Relaxed structures from a DFT study of the Ni adatom on Ni-terminated δ-Ni2Si(100)

They can include metastable forms and reference structures, such as a clean host or a free molecule. Learned potentials proposed many of the starting structures, and made any amorphous part.

The clean face (15 Ni and 8 Si atoms), relaxed in r2SCAN with the first 10 atoms held:
23
Lattice="3.6976 0 0 0 7.0088 0 0 0 24" pbc="T T F"
Ni 2.773 3.924 6.5
Si 2.773 6.207 6.693
Si 0.924 2.703 7.089
Ni 0.924 0.42 7.282
Ni 0.924 4.948 7.915
Ni 2.773 2.061 8.333
Ni 2.773 6.589 8.966
Si 2.773 4.306 9.159
Si 0.924 0.801 9.555
Ni 0.924 3.084 9.748
Ni 0.924 5.57 10.343
Ni 2.773 1.46 10.801
Ni 2.773 3.932 11.401
Si 2.773 6.2 11.607
Si 0.924 2.753 12.076
Ni 0.924 0.454 12.166
Ni 0.924 4.99 12.784
Ni 2.773 2.038 13.31
Ni 2.773 6.639 13.809
Si 0.924 0.851 14.46
Ni 0.924 3.147 14.452
Si 2.773 4.432 14.509
Ni 0.924 5.664 15.112

A slab (60 Ni and 32 Si atoms), relaxed in r2SCAN with the first 40 atoms held:
92
Lattice="7.3951 -7.0088 0 7.3951 7.0088 0 0 0 24" pbc="T T F"
Ni 6.471 -3.084 6.5
Ni 10.168 -3.084 6.5
Ni 6.471 3.924 6.5
Ni 10.168 3.924 6.5
Si 2.773 -0.802 6.693
Si 6.471 -0.802 6.693
Si 10.168 -0.802 6.693
Si 13.866 -0.802 6.693
Si 4.622 -4.306 7.089
Si 8.32 -4.306 7.089
Si 4.622 2.703 7.089
Si 8.32 2.703 7.089
Ni 0.924 0.42 7.282
Ni 4.622 0.42 7.282
Ni 8.32 0.42 7.282
Ni 12.017 0.42 7.282
Ni 4.622 -2.061 7.915
Ni 8.32 -2.061 7.915
Ni 12.017 -2.061 7.915
Ni 8.319 4.948 7.915
Ni 6.471 -4.948 8.333
Ni 2.773 2.061 8.333
Ni 6.471 2.061 8.333
Ni 10.168 2.061 8.333
Ni 2.773 -0.42 8.966
Ni 6.471 -0.42 8.966
Ni 10.168 -0.42 8.966
Ni 13.866 -0.42 8.966
Si 6.471 -2.703 9.159
Si 10.168 -2.703 9.159
Si 6.471 4.306 9.159
Si 10.168 4.306 9.159
Si 0.924 0.802 9.555
Si 4.622 0.801 9.555
Si 8.32 0.802 9.555
Si 12.017 0.802 9.555
Ni 4.622 -3.925 9.748
Ni 8.32 -3.925 9.748
Ni 4.622 3.084 9.748
Ni 8.32 3.084 9.748
Ni 4.622 -1.44 10.34
Ni 8.319 -1.44 10.34
Ni 12.017 -1.44 10.34
Ni 8.32 5.569 10.34
Ni 6.471 -5.546 10.8
Ni 2.773 1.463 10.8
Ni 6.471 1.463 10.8
Ni 10.168 1.463 10.8
Ni 6.471 -3.076 11.401
Ni 10.168 -3.076 11.401
Ni 6.471 3.933 11.401
Ni 10.168 3.933 11.401
Si 2.773 -0.807 11.601
Si 6.471 -0.807 11.601
Si 10.168 -0.807 11.601
Si 13.866 -0.807 11.601
Si 4.622 -4.255 12.075
Si 8.32 -4.255 12.075
Si 4.622 2.754 12.075
Si 8.32 2.754 12.075
Ni 0.924 0.455 12.162
Ni 4.622 0.455 12.162
Ni 8.32 0.455 12.162
Ni 12.017 0.455 12.162
Ni 4.622 -2.017 12.781
Ni 8.32 -2.017 12.781
Ni 12.017 -2.017 12.781
Ni 8.32 4.992 12.781
Ni 6.471 -4.969 13.31
Ni 2.773 2.039 13.31
Ni 6.471 2.039 13.31
Ni 10.168 2.039 13.31
Ni 2.773 -0.368 13.804
Ni 6.471 -0.368 13.804
Ni 10.168 -0.368 13.804
Ni 13.866 -0.368 13.804
Ni 4.622 -3.86 14.45
Ni 8.32 -3.86 14.45
Si 2.773 -2.575 14.502
Si 6.471 -2.575 14.502
Si 10.168 -2.575 14.502
Si 0.924 0.852 14.455
Si 4.622 0.852 14.455
Si 8.32 0.852 14.455
Si 12.017 0.852 14.455
Ni 4.622 3.149 14.45
Ni 8.319 3.149 14.45
Si 6.471 4.433 14.502
Ni 4.622 -1.343 15.106
Ni 8.32 -1.343 15.106
Ni 12.017 -1.343 15.106
Ni 8.32 5.666 15.106

A slab (61 Ni and 32 Si atoms), relaxed in r2SCAN with the first 40 atoms held:
93
Lattice="7.3951 -7.0088 0 7.3951 7.0088 0 0 0 24" pbc="T T F"
Ni 6.471 -3.084 6.5
Ni 10.168 -3.084 6.5
Ni 6.471 3.924 6.5
Ni 10.168 3.924 6.5
Si 2.773 -0.802 6.693
Si 6.471 -0.802 6.693
Si 10.168 -0.802 6.693
Si 13.866 -0.802 6.693
Si 4.622 -4.306 7.089
Si 8.32 -4.306 7.089
Si 4.622 2.703 7.089
Si 8.32 2.703 7.089
Ni 0.924 0.42 7.282
Ni 4.622 0.42 7.282
Ni 8.32 0.42 7.282
Ni 12.017 0.42 7.282
Ni 4.622 -2.061 7.915
Ni 8.32 -2.061 7.915
Ni 12.017 -2.061 7.915
Ni 8.319 4.948 7.915
Ni 6.471 -4.948 8.333
Ni 2.773 2.061 8.333
Ni 6.471 2.061 8.333
Ni 10.168 2.061 8.333
Ni 2.773 -0.42 8.966
Ni 6.471 -0.42 8.966
Ni 10.168 -0.42 8.966
Ni 13.866 -0.42 8.966
Si 6.471 -2.703 9.159
Si 10.168 -2.703 9.159
Si 6.471 4.306 9.159
Si 10.168 4.306 9.159
Si 0.924 0.802 9.555
Si 4.622 0.801 9.555
Si 8.32 0.802 9.555
Si 12.017 0.802 9.555
Ni 4.622 -3.925 9.748
Ni 8.32 -3.925 9.748
Ni 4.622 3.084 9.748
Ni 8.32 3.084 9.748
Ni 8.321 -1.437 10.348
Ni 12.016 -1.437 10.348
Ni 4.608 -1.427 10.358
Ni 8.334 5.582 10.358
Ni 6.474 -5.563 10.804
Ni 2.773 1.431 10.778
Ni 6.467 1.445 10.804
Ni 10.168 1.442 10.803
Ni 6.445 -3.085 11.393
Ni 10.168 -3.066 11.383
Ni 6.497 3.924 11.393
Ni 10.168 3.923 11.398
Si 6.458 -0.812 11.632
Si 13.878 -0.812 11.632
Si 2.773 -0.803 11.684
Si 10.168 -0.825 11.659
Si 4.605 -4.279 12.078
Si 8.305 -4.246 12.055
Si 8.337 2.73 12.078
Si 4.637 2.763 12.055
Ni 8.32 0.433 12.187
Ni 12.017 0.433 12.187
Ni 0.917 0.463 12.236
Ni 4.629 0.463 12.236
Ni 4.605 -2.034 12.792
Ni 8.258 -2.026 12.782
Ni 12.078 -2.026 12.782
Ni 8.337 4.975 12.792
Ni 2.773 2.051 13.141
Ni 6.465 -4.986 13.307
Ni 10.168 1.927 13.316
Ni 6.477 2.023 13.307
Ni 10.168 -0.51 13.885
Ni 6.47 -0.375 13.853
Ni 13.867 -0.375 13.853
Ni 2.773 -0.327 13.897
Ni 4.586 -3.906 14.445
Ni 8.324 -3.863 14.428
Ni 4.618 3.145 14.428
Ni 8.355 3.103 14.445
Si 2.773 -2.573 14.492
Si 6.454 -2.621 14.462
Si 8.334 0.798 14.481
Si 12.003 0.798 14.481
Si 6.488 4.388 14.462
Si 8.29 -6.158 14.588
Si 4.652 0.851 14.587
Si 10.168 -2.709 14.977
Ni 4.632 -1.392 15.126
Ni 8.31 5.617 15.126
Ni 8.297 -1.403 15.153
Ni 12.04 -1.403 15.153
Ni 2.773 1.842 15.462

A slab (61 Ni and 32 Si atoms), relaxed in r2SCAN with the first 40 atoms held:
93
Lattice="7.3951 -7.0088 0 7.3951 7.0088 0 0 0 24" pbc="T T F"
Ni 6.471 -3.084 6.5
Ni 10.168 -3.084 6.5
Ni 6.471 3.924 6.5
Ni 10.168 3.924 6.5
Si 2.773 -0.802 6.693
Si 6.471 -0.802 6.693
Si 10.168 -0.802 6.693
Si 13.866 -0.802 6.693
Si 4.622 -4.306 7.089
Si 8.32 -4.306 7.089
Si 4.622 2.703 7.089
Si 8.32 2.703 7.089
Ni 0.924 0.42 7.282
Ni 4.622 0.42 7.282
Ni 8.32 0.42 7.282
Ni 12.017 0.42 7.282
Ni 4.622 -2.061 7.915
Ni 8.32 -2.061 7.915
Ni 12.017 -2.061 7.915
Ni 8.319 4.948 7.915
Ni 6.471 -4.948 8.333
Ni 2.773 2.061 8.333
Ni 6.471 2.061 8.333
Ni 10.168 2.061 8.333
Ni 2.773 -0.42 8.966
Ni 6.471 -0.42 8.966
Ni 10.168 -0.42 8.966
Ni 13.866 -0.42 8.966
Si 6.471 -2.703 9.159
Si 10.168 -2.703 9.159
Si 6.471 4.306 9.159
Si 10.168 4.306 9.159
Si 0.924 0.802 9.555
Si 4.622 0.801 9.555
Si 8.32 0.802 9.555
Si 12.017 0.802 9.555
Ni 4.622 -3.925 9.748
Ni 8.32 -3.925 9.748
Ni 4.622 3.084 9.748
Ni 8.32 3.084 9.748
Ni 4.609 -1.431 10.345
Ni 8.333 5.578 10.345
Ni 8.348 -1.424 10.366
Ni 11.988 -1.424 10.366
Ni 6.467 -5.566 10.814
Ni 2.773 1.448 10.797
Ni 6.475 1.443 10.814
Ni 10.168 1.403 10.825
Ni 10.168 -3.103 11.321
Ni 6.435 -3.106 11.363
Ni 6.507 3.903 11.363
Ni 10.168 3.912 11.4
Si 2.773 -0.817 11.63
Si 6.446 -0.805 11.612
Si 13.891 -0.805 11.612
Si 10.168 -0.887 11.806
Si 4.622 -4.28 12.081
Si 8.343 -4.223 12.124
Si 8.32 2.729 12.081
Si 4.599 2.786 12.124
Ni 8.316 0.447 12.22
Ni 12.021 0.447 12.22
Ni 0.929 0.463 12.19
Ni 4.617 0.463 12.19
Ni 4.614 -2.032 12.788
Ni 8.074 -2.021 12.779
Ni 12.263 -2.021 12.779
Ni 8.327 4.976 12.787
Ni 6.514 -4.933 13.345
Ni 2.774 1.976 13.306
Ni 6.428 2.076 13.345
Ni 10.168 2.061 13.332
Ni 10.169 -2.612 13.625
Ni 2.773 -0.393 13.831
Ni 6.453 -0.365 13.851
Ni 13.884 -0.365 13.851
Ni 10.168 -0.257 13.952
Ni 4.636 -3.861 14.466
Si 2.773 -2.595 14.526
Si 6.498 -2.59 14.543
Si 0.941 0.859 14.5
Si 4.606 0.858 14.5
Si 8.262 0.861 14.508
Si 12.075 0.861 14.508
Ni 8.306 3.147 14.467
Si 6.444 4.419 14.543
Ni 8.392 -3.859 14.613
Ni 4.55 3.151 14.613
Ni 4.622 -1.363 15.127
Ni 8.32 5.646 15.127
Ni 8.381 -1.386 15.15
Ni 11.956 -1.385 15.15
Si 10.168 -2.68 15.791
